Relaxed surfaces of BaSr7Nb4Ga4O24 (P-43m)

Miller indices refer to the conventional cell with roughly a = 7.9 Å. A slab's termination, or an adsorbate's site, needn't be the most stable one. Unless it was free, the lattice is the bulk crystal's, which may come from another functional.

A (100) slab (2 Ba, 8 Ga, 8 Nb, 48 O and 14 Sr atoms), relaxed in r2SCAN with the first 40 atoms held:
80
Lattice="7.9144 0 0 0 7.9144 0 0 0 29.6501" pbc="T T F"
O 5.912 0.003 11.83
O 3.953 1.987 11.846
Nb 5.922 1.993 11.84
O 7.912 2.003 11.83
O 1.987 3.953 11.846
O 5.927 3.962 11.846
O 0.003 5.912 11.83
Nb 1.993 5.922 11.84
O 3.962 5.927 11.846
O 2.003 7.912 11.83
Ga 1.981 1.981 11.852
Ga 5.933 5.933 11.852
Ba 0 0 13.833
Sr 3.957 0 13.833
O 2.003 2.003 13.836
O 5.912 2.003 13.831
Sr 0 3.957 13.833
Sr 3.957 3.957 13.833
O 2.003 5.912 13.831
O 5.912 5.912 13.836
O 2.003 0.003 15.836
O 0.003 2.003 15.836
Nb 1.993 1.993 15.826
O 3.962 1.987 15.82
Ga 5.933 1.981 15.814
O 1.987 3.962 15.82
O 5.927 3.953 15.82
Ga 1.981 5.933 15.814
O 3.953 5.927 15.82
Nb 5.922 5.922 15.826
O 7.912 5.912 15.836
O 5.912 7.912 15.836
Sr 0 0 17.79
Sr 3.957 0 17.79
O 1.987 1.987 17.795
O 5.927 1.987 17.786
Sr 0 3.957 17.79
Sr 3.957 3.957 17.79
O 1.987 5.927 17.786
O 5.927 5.927 17.795
O 1.977 0.008 7.908
O 0.008 1.977 7.908
O 3.946 1.979 7.894
O 1.979 3.946 7.894
O 5.936 3.968 7.894
O 3.968 5.936 7.894
O 7.906 5.937 7.908
O 5.937 7.906 7.908
Nb 1.979 1.979 7.985
Ga 5.935 1.98 7.976
Ga 1.98 5.935 7.976
Nb 5.935 5.935 7.985
Sr 0 0 9.759
Sr 3.957 0 9.77
Sr 0 3.957 9.77
Sr 3.957 3.957 9.756
O 1.984 1.984 9.857
O 5.924 1.99 9.872
O 1.99 5.924 9.872
O 5.93 5.93 9.857
O 3.96 1.977 19.748
O 1.977 3.96 19.748
O 5.937 3.954 19.748
O 3.954 5.937 19.748
O 5.923 0.003 19.769
Ga 1.982 1.982 19.847
Nb 5.933 1.982 19.77
O 7.911 1.991 19.769
O 0.003 5.923 19.769
Nb 1.982 5.933 19.77
Ga 5.932 5.932 19.847
O 1.991 7.911 19.769
Sr 3.957 0 21.524
Sr 0 3.957 21.524
Sr 3.957 3.957 21.553
O 5.901 2.014 21.75
O 2.014 5.901 21.75
Ba 0 0 21.782
O 2.017 2.017 21.785
O 5.897 5.897 21.785

A (100) slab (2 Ba, 8 Ga, 8 Nb, 48 O and 14 Sr atoms), relaxed in r2SCAN with the first 40 atoms held:
80
Lattice="7.9144 0 0 0 7.9144 0 0 0 29.6787" pbc="T T F"
Ba 0 0 11.862
Sr 3.957 0 11.862
O 2.003 2.003 11.864
O 5.912 2.003 11.859
Sr 0 3.957 11.862
Sr 3.957 3.957 11.862
O 2.003 5.912 11.859
O 5.912 5.912 11.864
O 3.962 1.987 13.849
Ga 5.933 1.981 13.843
O 1.987 3.962 13.849
O 5.927 3.953 13.849
Ga 1.981 5.933 13.843
O 3.953 5.927 13.849
O 2.003 0.003 13.864
O 0.003 2.003 13.864
Nb 1.993 1.993 13.854
Nb 5.922 5.922 13.854
O 7.912 5.912 13.864
O 5.912 7.912 13.864
Sr 0 0 15.819
Sr 3.957 0 15.819
O 1.987 1.987 15.823
O 5.927 1.987 15.814
Sr 0 3.957 15.819
Sr 3.957 3.957 15.819
O 1.987 5.927 15.814
O 5.927 5.927 15.823
O 5.912 0.003 17.773
Ga 1.981 1.981 17.795
O 3.953 1.987 17.789
Nb 5.922 1.993 17.783
O 7.912 2.003 17.773
O 1.987 3.953 17.789
O 5.927 3.962 17.789
O 0.003 5.912 17.773
Nb 1.993 5.922 17.783
O 3.962 5.927 17.789
Ga 5.933 5.933 17.795
O 2.003 7.912 17.773
O 1.976 1.976 7.852
O 5.924 1.991 7.883
O 1.991 5.924 7.883
O 5.939 5.939 7.852
Sr 0 0 8.084
Sr 3.957 0 8.08
Sr 0 3.957 8.08
Sr 3.957 3.957 8.072
Ga 1.981 1.981 9.784
Ga 5.933 5.933 9.784
O 5.911 0.009 9.856
O 3.955 1.987 9.867
Nb 5.921 1.993 9.851
O 7.905 2.003 9.856
O 1.987 3.955 9.867
O 5.927 3.959 9.867
O 0.009 5.911 9.856
Nb 1.993 5.921 9.851
O 3.959 5.927 9.867
O 2.003 7.905 9.856
Ba 0 0 19.842
O 2.007 2.007 19.805
O 5.911 2.004 19.772
O 2.004 5.911 19.772
O 5.908 5.908 19.805
Sr 3.957 0 19.9
Sr 0 3.957 19.9
Sr 3.957 3.957 19.885
Nb 1.995 1.995 21.689
Ga 5.936 1.978 21.683
Ga 1.978 5.936 21.683
Nb 5.92 5.92 21.689
O 2.005 0.017 21.779
O 0.017 2.005 21.779
O 3.954 1.988 21.771
O 1.988 3.954 21.771
O 5.927 3.96 21.771
O 3.96 5.927 21.771
O 7.897 5.909 21.779
O 5.909 7.897 21.779

A (110) slab (2 Ba, 8 Ga, 8 Nb, 48 O and 14 Sr atoms), relaxed in r2SCAN with the first 32 atoms held:
80
Lattice="7.9144 0 0 0 11.1926 0 0 0 27.0171" pbc="T T F"
O 0.003 0 12.078
Nb 1.993 0 12.093
O 3.962 0 12.1
Ga 5.933 0 12.109
Sr 0 2.798 12.112
Sr 3.957 2.798 12.112
O 0.003 5.596 12.147
Nb 1.993 5.596 12.132
O 3.962 5.596 12.125
Ga 5.933 5.596 12.116
Sr 0 8.394 12.112
Sr 3.957 8.394 12.112
O 2.003 1.414 13.493
O 5.912 1.418 13.496
O 1.987 4.2 13.521
O 5.927 4.206 13.514
O 1.987 6.992 13.521
O 5.927 6.986 13.514
O 2.003 9.778 13.493
O 5.912 9.775 13.496
Ba 0 0 14.911
Sr 3.957 0 14.911
Ga 1.981 2.802 14.911
O 3.953 2.81 14.911
Nb 5.922 2.818 14.911
O 7.912 2.832 14.911
Sr 0 5.596 14.911
Sr 3.957 5.596 14.911
Ga 1.981 8.391 14.911
O 3.953 8.382 14.911
Nb 5.922 8.375 14.911
O 7.912 8.36 14.911
O 5.935 1.316 8.036
O 5.866 4.238 8.011
O 5.866 6.954 8.011
O 5.935 9.877 8.036
O 0.178 2.769 9.147
Nb 5.9 2.781 9.074
Ba 7.783 5.596 9.139
O 0.178 8.424 9.147
Nb 5.9 8.412 9.074
O 3.777 2.757 9.168
O 3.777 8.435 9.168
Sr 4.214 0 9.345
Sr 7.642 0 9.343
Sr 4.246 5.596 9.382
Ga 1.975 2.789 9.539
Ga 1.975 8.404 9.539
O 1.981 1.333 10.655
O 5.927 1.414 10.738
O 2.01 4.238 10.682
O 5.921 4.168 10.743
O 2.01 6.955 10.682
O 5.921 7.024 10.743
O 5.927 9.779 10.738
O 1.981 9.86 10.655
O 2.032 1.392 16.3
O 1.968 4.221 16.283
O 1.968 6.971 16.283
O 2.032 9.8 16.3
O 5.88 1.474 16.373
O 5.942 4.15 16.356
O 5.942 7.042 16.356
O 5.88 9.719 16.373
Ga 5.952 0 17.492
Ga 5.915 5.596 17.496
Sr 0.279 2.726 17.692
Sr 3.694 2.875 17.682
Sr 3.694 8.318 17.682
Sr 0.279 8.467 17.692
O 4.159 0 17.932
O 7.735 0 17.861
O 4.127 5.596 17.855
O 7.718 5.596 17.887
Nb 2.121 0 17.975
Nb 1.869 5.596 17.951
O 1.968 1.469 19
O 1.978 4.125 18.982
O 1.978 7.068 18.982
O 1.968 9.724 19

A (210) slab (3 Ba, 12 Ga, 12 Nb, 72 O and 21 Sr atoms), relaxed in r2SCAN with the first 60 atoms held:
120
Lattice="7.9144 0 0 0 17.6971 0 0 0 29.1011" pbc="T T F"
Ga 5.933 2.653 12.348
O 1.987 7.085 12.337
O 5.927 7.089 12.345
Ga 1.981 11.5 12.343
O 3.953 11.492 12.341
Nb 5.922 11.484 12.338
O 7.912 11.471 12.334
O 2.003 15.948 12.332
O 5.912 15.95 12.336
O 0.003 2.644 12.377
Nb 1.993 2.648 12.364
O 3.962 2.651 12.356
O 1.987 0.885 13.239
O 5.927 0.893 13.235
Sr 0 5.309 13.23
Sr 3.957 5.309 13.23
O 1.987 9.734 13.22
O 5.927 9.726 13.224
Ba 0 14.158 13.23
Sr 3.957 14.158 13.23
O 1.987 3.534 14.122
O 5.927 3.53 14.114
O 0.003 7.974 14.082
Nb 1.993 7.97 14.095
O 3.962 7.968 14.103
Ga 5.933 7.965 14.111
O 2.003 12.368 14.127
O 5.912 12.365 14.123
Ga 1.981 16.816 14.116
O 3.953 16.824 14.118
Nb 5.922 16.831 14.121
O 7.912 16.845 14.125
Sr 0 1.77 14.999
Sr 3.957 1.77 14.999
O 2.003 6.186 14.977
O 5.912 6.181 14.979
Sr 0 10.618 14.999
Sr 3.957 10.618 14.999
O 2.003 15.051 15.022
O 5.912 15.056 15.02
O 1.987 0.006 15.876
O 5.927 0.01 15.884
Ga 1.981 4.421 15.883
O 3.953 4.413 15.88
Nb 5.922 4.405 15.878
O 7.912 4.392 15.873
O 2.003 8.869 15.871
O 5.912 8.871 15.876
O 0.003 13.262 15.916
Nb 1.993 13.267 15.903
O 3.962 13.269 15.896
Ga 5.933 13.272 15.888
O 5.927 2.647 16.763
O 1.987 2.655 16.759
Ba 0 7.079 16.769
Sr 3.957 7.079 16.769
O 1.987 11.503 16.779
O 5.927 11.511 16.775
Sr 0 15.927 16.769
Sr 3.957 15.927 16.769
O 6.02 2.246 7.808
O 3.829 0.886 8.708
O 0.126 0.837 8.839
Nb 5.809 0.792 8.842
O 5.857 5.107 8.904
Ga 1.959 0.614 9.064
Ba 7.802 3.491 9.424
O 5.908 16.671 9.642
O 2.058 16.635 9.702
Sr 4.151 3.536 9.794
O 5.919 7.937 9.752
Nb 5.944 6.251 10.334
O 0.168 6.234 10.406
O 3.781 6.206 10.426
O 5.867 1.664 10.526
O 2.062 1.773 10.551
O 0.044 15.038 10.585
O 3.938 14.993 10.641
Nb 1.998 14.971 10.699
Ga 5.932 14.991 10.661
Ga 1.976 6.112 10.787
O 5.925 10.469 10.779
O 2.002 4.35 11.345
O 1.99 13.185 11.395
Sr 7.854 17.561 11.367
O 5.913 4.375 11.481
Sr 4.236 8.878 11.463
Sr 7.627 8.895 11.472
Sr 3.965 17.547 11.451
O 5.917 13.347 11.566
Ga 5.935 0.956 17.468
O 3.963 9.787 17.628
O 7.9 9.762 17.64
O 5.899 5.186 17.737
O 2.026 5.32 17.708
Ga 1.987 9.787 17.672
Nb 5.921 9.837 17.676
O 1.993 13.962 17.701
O 5.932 14.135 17.674
O 4.145 0.787 17.834
O 7.729 0.787 17.815
Nb 1.974 0.722 17.862
Sr 0.009 12.44 18.349
Sr 3.978 12.468 18.346
O 1.97 16.7 18.385
Sr 3.662 3.531 18.518
Sr 0.327 3.566 18.538
O 2.048 7.952 18.454
O 5.861 8.054 18.664
Ga 5.941 6.302 19.223
O 1.978 1.856 19.295
O 5.928 10.673 19.429
O 1.967 10.604 19.459
O 4.128 6.18 19.647
O 7.752 6.27 19.597
Nb 2.056 6.222 19.709
Sr 0.208 8.943 20.044
Sr 3.759 9.013 20.053
O 1.936 4.512 20.268
O 1.997 7.501 21.061

A (211) slab (4 Ba, 16 Ga, 16 Nb, 96 O and 28 Sr atoms), relaxed in r2SCAN with the first 48 atoms held:
160
Lattice="11.1926 0 0 0 13.7081 0 0 0 28.7368" pbc="T T F"
O 4.178 4.568 12.729
O 7.014 4.568 12.729
O 1.39 4.562 12.752
O 9.803 4.562 12.752
O 4.2 11.421 12.77
O 6.992 11.421 12.77
O 1.414 11.453 12.766
O 9.778 11.453 12.766
O 5.596 6.883 13.548
O 0 0.013 13.562
Sr 2.798 0 13.565
Sr 8.394 0 13.565
Nb 2.778 3.419 13.554
Nb 8.414 3.419 13.554
O 0 6.828 13.587
Sr 2.798 6.854 13.565
Sr 8.394 6.854 13.565
Ga 2.802 10.283 13.567
Ga 8.391 10.283 13.567
O 5.596 13.701 13.576
O 1.39 2.282 14.364
O 4.178 2.258 14.362
O 7.014 2.258 14.362
O 9.803 2.282 14.364
O 1.414 9.137 14.404
O 9.778 9.137 14.404
O 4.2 9.151 14.375
O 6.992 9.151 14.375
Ga 0 1.144 15.176
Ga 5.596 1.138 15.181
Sr 0 4.569 15.181
O 2.764 4.568 15.179
Ba 5.596 4.569 15.181
O 8.429 4.568 15.179
Nb 0 7.988 15.204
Nb 5.596 8.021 15.181
Sr 0 11.423 15.181
O 2.81 11.421 15.177
Sr 5.596 11.423 15.181
O 8.382 11.421 15.177
O 1.396 6.852 16.001
O 4.182 6.883 15.997
O 7.011 6.883 15.997
O 9.797 6.852 16.001
O 1.418 13.707 15.96
O 4.206 13.701 15.983
O 6.986 13.701 15.983
O 9.775 13.707 15.96
O 5.665 11.043 7.387
O 5.539 4.418 7.48
O 11.116 11.295 7.527
Ba 5.626 13.326 8.042
O 9.97 4.566 8.099
O 1.481 4.44 8.237
Sr 10.877 13.419 8.498
Sr 0.156 6.615 8.629
Sr 5.542 6.707 8.622
Nb 0.059 3.43 8.794
O 3 6.747 8.842
Ga 11.174 10.145 8.812
O 3.104 13.222 8.801
Nb 5.505 3.326 8.897
O 8.019 6.656 8.869
Ga 5.647 10.167 8.874
O 8.382 13.316 8.861
O 1.178 1.807 9.269
O 6.962 2.266 9.36
O 3.985 2.358 9.37
O 9.876 8.913 9.391
O 9.741 2.194 9.536
O 1.443 9.124 9.451
O 4.296 9.111 9.585
O 7.046 9.2 9.603
Ga 2.712 0.892 9.905
Ga 8.399 0.979 10.095
Sr 8.536 4.443 10.209
Nb 2.841 7.943 10.233
Nb 8.373 7.862 10.197
O 5.567 4.625 10.252
Sr 2.806 11.405 10.3
O 11.119 11.393 10.338
O 5.596 11.483 10.293
Sr 2.725 4.582 10.392
Sr 8.368 11.412 10.401
O 0.087 4.295 10.503
O 9.788 6.678 11.034
O 1.372 6.773 11.058
O 9.807 0.01 11.226
O 4.189 6.843 11.236
O 1.454 13.645 11.184
O 4.214 0.098 11.263
O 7.011 0.065 11.255
O 6.96 6.914 11.274
Sr 0.007 2.136 11.818
Ga 5.608 5.736 11.94
Ga 11.191 5.66 11.915
Sr 5.636 9.108 11.911
Ba 11.185 9.091 11.888
Nb 0.013 12.587 11.906
Nb 5.57 12.623 11.885
Sr 5.586 2.164 12.001
O 8.357 2.319 12.001
O 2.75 2.358 11.979
O 2.806 9.077 12.014
O 8.44 9.065 12.01
Sr 8.42 2.375 16.52
Sr 2.775 9.229 16.633
Sr 8.371 9.172 16.625
Sr 2.773 2.284 16.665
Ga 8.386 5.646 16.734
Ga 2.788 5.679 16.696
Nb 8.416 12.515 16.685
Nb 2.785 12.563 16.739
O 11.124 2.278 16.897
O 5.642 9.097 16.933
O 5.607 2.229 17.003
O 0.065 9.096 16.958
O 1.381 4.59 17.531
O 9.659 11.298 17.542
O 6.983 11.437 17.538
O 7.027 4.504 17.632
O 9.737 4.543 17.642
O 4.107 11.315 17.587
O 1.383 11.482 17.647
O 4.115 4.558 17.653
Sr 0.016 6.801 18.215
Sr 5.603 6.841 18.22
Sr 5.575 13.615 18.241
O 2.984 0.098 18.341
Nb 0.057 3.534 18.497
O 8.34 6.786 18.452
O 2.741 6.869 18.451
Ga 5.6 10.375 18.511
Nb 5.52 3.535 18.583
Ga 0.027 10.339 18.593
Ba 0.118 13.648 18.748
O 8.32 13.634 18.676
O 1.498 2.448 19.284
O 7.185 9.256 19.418
Ga 8.369 1.478 19.514
O 10.087 8.795 19.486
O 4.475 8.951 19.501
O 1.587 9.38 19.501
O 9.856 2.401 19.598
O 4.188 2.463 19.559
O 6.95 2.475 19.677
O 0.075 4.871 19.834
O 5.602 4.938 19.836
Ga 2.834 1.255 19.872
Nb 8.481 7.986 19.876
Nb 2.873 8.089 19.874
Sr 8.31 11.44 19.855
O 10.759 11.525 19.929
O 5.585 11.691 19.852
Sr 2.749 4.702 20.037
Sr 8.361 4.677 20
Sr 3.075 11.68 20.081
O 2.379 0.011 21.01
O 2.775 6.936 21.247
O 8.37 6.839 21.254
